Relaxed structures: Zr8C4O

In Zr8C4O, one C atom in 8 (site 3 of 3) was replaced by B or Si. All runs used one cell of 26 atoms, in which the atoms and the lattice relaxed.

Zr8C4O (P-4m2), relaxed in TM (VASP):
{"group": "P-4m2", "cell": {"a": 4.622, "c": 9.52}, "sites": [["C", "1a", 0, 0, 0], ["C", "1c", 0.5, 0.5, 0.5], ["C", "2g", 0, 0.5, 0.7545], ["O", "1b", 0.5, 0.5, 0], ["Zr", "2e", 0, 0, 0.2422], ["Zr", "2f", 0.5, 0.5, 0.2592], ["Zr", "2g", 0, 0.5, 0.5123], ["Zr", "2g", 0, 0.5, 0.9872]]}

Zr8C4O (P-4m2), relaxed in r2SCAN+SOC (our DFT code):
{"group": "P-4m2", "cell": {"a": 4.632, "c": 9.596}, "sites": [["C", "1a", 0, 0, 0], ["C", "1c", 0.5, 0.5, 0.5], ["C", "2g", 0, 0.5, 0.7558], ["O", "1b", 0.5, 0.5, 0], ["Zr", "2e", 0, 0, 0.2422], ["Zr", "2f", 0.5, 0.5, 0.2612], ["Zr", "2g", 0, 0.5, 0.5131], ["Zr", "2g", 0, 0.5, 0.9859]]}

Zr8C4O (P-4m2), relaxed in HSE06 (our DFT code):
{"group": "P-4m2", "cell": {"a": 4.61, "c": 9.568}, "sites": [["C", "1a", 0, 0, 0], ["C", "1c", 0.5, 0.5, 0.5], ["C", "2g", 0, 0.5, 0.7557], ["O", "1b", 0.5, 0.5, 0], ["Zr", "2e", 0, 0, 0.2416], ["Zr", "2f", 0.5, 0.5, 0.2614], ["Zr", "2g", 0, 0.5, 0.5137], ["Zr", "2g", 0, 0.5, 0.9854]]}

B substituting for C (site 3 of 3) in Zr8C4O (P-4m2), 1 in 8, relaxed in r2SCAN (our DFT code):
26
Lattice="-4.6446 4.6517 0 -4.6446 -4.6517 0 4.6446 0 9.6133" pbc="T T T"
Zr -4.645 -2.326 0.093
Zr -4.645 2.326 0.121
Zr -4.645 0.029 2.327
Zr 0 -0.029 2.327
C -4.645 2.326 2.337
B -4.645 -2.326 2.365
Zr -2.301 -2.326 2.505
Zr -2.344 2.326 2.505
Zr -4.645 -2.326 4.749
Zr -4.645 2.326 4.695
C -2.316 -2.326 4.813
C -2.328 2.326 4.813
Zr -2.322 0 4.935
Zr 2.322 0 4.935
Zr -2.305 -2.326 7.108
Zr -2.339 2.326 7.108
Zr -4.645 -0.007 7.285
C -2.322 0 7.269
Zr 0 0.007 7.285
C 2.322 0 7.269
Zr -2.322 0 9.478
Zr 2.322 0 9.478
O -2.329 -2.326 9.592
C 0 0.01 9.608
O -2.315 2.326 9.592
C 0 4.641 9.608

B substituting for C (site 3 of 3) in Zr8C4O (P-4m2), 1 in 8, relaxed in PBEsol (our DFT code):
26
Lattice="-4.6075 4.6125 0 -4.6075 -4.6125 0 4.6075 0 9.4847" pbc="T T T"
C -4.608 0.008 0
C -4.608 4.604 0
Zr -4.608 -2.306 0.071
Zr -4.608 2.306 0.104
B -4.608 -2.306 2.348
Zr -4.608 0.03 2.296
Zr 0 -0.03 2.296
C -4.608 2.306 2.323
Zr -2.279 -2.306 2.445
Zr -2.329 2.306 2.445
Zr -4.608 2.306 4.635
Zr -4.608 -2.306 4.697
C -2.298 -2.306 4.745
C -2.309 2.306 4.745
Zr -2.304 0 4.863
Zr 2.304 0 4.863
Zr -2.285 -2.306 7.035
Zr -2.323 2.306 7.035
Zr -4.608 -0.008 7.189
C -2.304 0 7.153
Zr 0 0.008 7.189
C 2.304 0 7.153
Zr -2.304 0 9.361
Zr 2.304 0 9.361
O -2.308 -2.306 9.472
O -2.299 2.306 9.472

B substituting for C (site 3 of 3) in Zr8C4O (P-4m2), 1 in 8, relaxed in TM (VASP):
26
Lattice="-4.632 4.6382 0 -4.632 -4.6382 0 4.632 0 9.5369" pbc="T T T"
Zr -4.632 -2.319 0.075
Zr -4.632 2.319 0.107
Zr -4.632 0.028 2.31
Zr 0 -0.028 2.31
C -4.632 2.319 2.332
B -4.632 -2.319 2.356
Zr -2.293 -2.319 2.466
Zr -2.339 2.319 2.466
Zr -4.632 -2.319 4.718
Zr -4.632 2.319 4.662
C -2.31 -2.319 4.772
C -2.321 2.319 4.772
Zr -2.316 0 4.888
Zr 2.316 0 4.888
Zr -2.3 -2.319 7.067
Zr -2.332 2.319 7.067
Zr -4.632 -0.007 7.228
C -2.316 0 7.198
Zr 0 0.007 7.228
C 2.316 0 7.198
Zr -2.316 0 9.414
Zr 2.316 0 9.414
O -2.322 -2.319 9.523
C 0 0.009 9.535
O -2.31 2.319 9.523
C 0 4.63 9.535

B substituting for C (site 3 of 3) in Zr8C4O (P-4m2), 1 in 8, relaxed in r2SCAN+SOC (our DFT code):
26
Lattice="-4.6438 4.6507 0 -4.6438 -4.6507 0 4.6438 0 9.6154" pbc="T T T"
Zr -4.644 -2.325 0.093
Zr -4.644 2.325 0.121
Zr -4.644 0.029 2.329
Zr 0 -0.029 2.329
C -4.644 2.325 2.336
B -4.644 -2.325 2.363
Zr -2.3 -2.325 2.507
Zr -2.343 2.325 2.507
Zr -4.644 -2.325 4.749
Zr -4.644 2.325 4.695
C -2.316 -2.325 4.814
C -2.327 2.325 4.814
Zr -2.322 0 4.937
Zr 2.322 0 4.937
Zr -2.307 -2.325 7.109
Zr -2.337 2.325 7.109
Zr -4.644 -0.006 7.286
C -2.322 0 7.272
Zr 0 0.006 7.286
C 2.322 0 7.272
Zr -2.322 0 9.479
Zr 2.322 0 9.479
O -2.329 -2.325 9.593
C 0 0.01 9.61
O -2.315 2.325 9.593
C 0 4.64 9.61

B substituting for C (site 3 of 3) in Zr8C4O (P-4m2), 1 in 8, relaxed in HSE06 (our DFT code):
26
Lattice="-4.6235 4.6296 0 -4.6235 -4.6296 0 4.6235 0 9.5808" pbc="T T T"
Zr -4.623 -2.315 0.095
Zr -4.623 2.315 0.124
Zr -4.623 0.029 2.316
Zr 0 -0.029 2.316
C -4.623 2.315 2.329
B -4.623 -2.315 2.354
Zr -2.29 -2.315 2.502
Zr -2.334 2.315 2.502
Zr -4.623 -2.315 4.729
Zr -4.623 2.315 4.676
C -2.307 -2.315 4.797
C -2.316 2.315 4.797
Zr -2.312 0 4.922
Zr 2.312 0 4.922
Zr -2.297 -2.315 7.08
Zr -2.326 2.315 7.08
C -2.312 0 7.246
C 2.312 0 7.246
Zr -4.623 -0.005 7.265
Zr 0 0.005 7.265
Zr -2.312 0 9.442
Zr 2.312 0 9.442
O -2.32 -2.315 9.557
C 0 0.01 9.576
O -2.304 2.315 9.557
C 0 4.62 9.576

Si substituting for C (site 3 of 3) in Zr8C4O (P-4m2), 1 in 8, relaxed in r2SCAN (our DFT code):
26
Lattice="-4.6938 4.7006 0 -4.6938 -4.7006 0 4.6938 0 9.682" pbc="T T T"
Zr -4.694 2.35 0.082
Zr 0 -0.128 2.301
Zr -4.694 0.128 2.301
C -4.694 2.35 2.333
Si -4.694 -2.35 2.458
Zr -2.225 -2.35 2.574
Zr -2.469 2.35 2.574
Zr -4.694 2.35 4.755
C -2.327 -2.35 4.88
C -2.367 2.35 4.88
Zr -2.347 0 4.99
Zr 2.347 0 4.99
Zr 0 2.35 4.96
Zr -2.321 -2.35 7.171
Zr -2.373 2.35 7.171
Zr -4.694 -0.002 7.335
C -2.347 0 7.322
Zr 0 0.002 7.335
C 2.347 0 7.322
Zr -2.347 0 9.527
Zr 2.347 0 9.527
O -2.363 -2.35 9.578
O -2.331 2.35 9.578
Zr 0 -2.35 9.667
C 0 0.021 9.65
C 0 4.679 9.65

Si substituting for C (site 3 of 3) in Zr8C4O (P-4m2), 1 in 8, relaxed in PBEsol (our DFT code):
26
Lattice="-4.662 4.6641 0 -4.662 -4.6641 0 4.662 0 9.5315" pbc="T T T"
Zr -4.662 2.332 0.061
Zr 0 -0.131 2.266
Zr -4.662 0.131 2.266
C -4.662 2.332 2.315
Si -4.662 -2.332 2.44
Zr -2.205 -2.332 2.489
Zr -2.457 2.332 2.489
Zr -4.662 2.332 4.677
C -2.308 -2.332 4.794
C -2.354 2.332 4.794
Zr -2.331 0 4.899
Zr 2.331 0 4.899
Zr 0 2.332 4.912
Zr -2.301 -2.332 7.077
Zr -2.361 2.332 7.077
Zr -4.662 0.003 7.223
C -2.331 0 7.188
Zr 0 -0.003 7.223
C 2.331 0 7.188
Zr -2.331 0 9.392
Zr 2.331 0 9.392
O -2.346 -2.332 9.462
Zr 0 -2.332 9.498
C 0 0.018 9.51
O -2.316 2.332 9.462
C 0 4.646 9.51

Si substituting for C (site 3 of 3) in Zr8C4O (P-4m2), 1 in 8, relaxed in TM (VASP):
26
Lattice="-4.6847 4.6888 0 -4.6847 -4.6888 0 4.6847 0 9.582" pbc="T T T"
Zr -4.685 2.344 0.068
Zr 0 -0.127 2.282
Zr -4.685 0.127 2.282
C -4.685 2.344 2.326
Si -4.685 -2.344 2.442
Zr -2.219 -2.344 2.506
Zr -2.466 2.344 2.506
Zr -4.685 2.344 4.701
C -2.321 -2.344 4.821
C -2.364 2.344 4.821
Zr -2.342 0 4.921
Zr 2.342 0 4.921
Zr 0 2.344 4.923
Zr -2.317 -2.344 7.108
Zr -2.368 2.344 7.108
C -2.342 0 7.231
C 2.342 0 7.231
Zr -4.685 0.002 7.262
Zr 0 -0.002 7.262
Zr -2.342 0 9.445
Zr 2.342 0 9.445
O -2.359 -2.344 9.516
O -2.326 2.344 9.516
Zr 0 -2.344 9.55
C 0 0.019 9.558
C 0 4.67 9.558

Si substituting for C (site 3 of 3) in Zr8C4O (P-4m2), 1 in 8, relaxed in r2SCAN+SOC (our DFT code):
26
Lattice="-4.6947 4.7008 0 -4.6947 -4.7008 0 4.6947 0 9.6808" pbc="T T T"
Zr -4.695 2.35 0.081
Zr 0 -0.128 2.302
Zr -4.695 0.128 2.302
C -4.695 2.35 2.332
Si -4.695 -2.35 2.458
Zr -2.225 -2.35 2.573
Zr -2.469 2.35 2.573
Zr -4.695 2.35 4.754
C -2.327 -2.35 4.879
C -2.368 2.35 4.879
Zr -2.347 0 4.99
Zr 2.347 0 4.99
Zr 0 2.35 4.96
Zr -2.322 -2.35 7.17
Zr -2.373 2.35 7.17
Zr -4.695 -0.002 7.334
C -2.347 0 7.321
Zr 0 0.002 7.334
C 2.347 0 7.321
Zr -2.347 0 9.526
Zr 2.347 0 9.526
O -2.364 -2.35 9.578
C 0 0.022 9.649
O -2.331 2.35 9.578
C 0 4.679 9.649
Zr 0 -2.35 9.665

Si substituting for C (site 3 of 3) in Zr8C4O (P-4m2), 1 in 8, relaxed in HSE06 (our DFT code):
26
Lattice="-4.6706 4.6794 0 -4.6706 -4.6794 0 4.6706 0 9.659" pbc="T T T"
Zr -4.671 2.34 0.092
Zr 0 -0.127 2.293
Zr -4.671 0.127 2.293
C -4.671 2.34 2.33
Si -4.671 -2.34 2.451
Zr -2.214 -2.34 2.573
Zr -2.457 2.34 2.573
Zr -4.671 2.34 4.736
C -2.317 -2.34 4.872
C -2.353 2.34 4.872
Zr 0 2.34 4.94
Zr -2.335 0 4.981
Zr 2.335 0 4.981
Zr -2.31 -2.34 7.149
Zr -2.361 2.34 7.149
Zr -4.671 -0.003 7.324
C -2.335 0 7.306
Zr 0 0.003 7.324
C 2.335 0 7.306
O -2.35 -2.34 9.548
Zr -2.335 0 9.503
Zr 2.335 0 9.503
O -2.32 2.34 9.548
C 0 0.021 9.624
C 0 4.658 9.624
Zr 0 -2.34 9.651
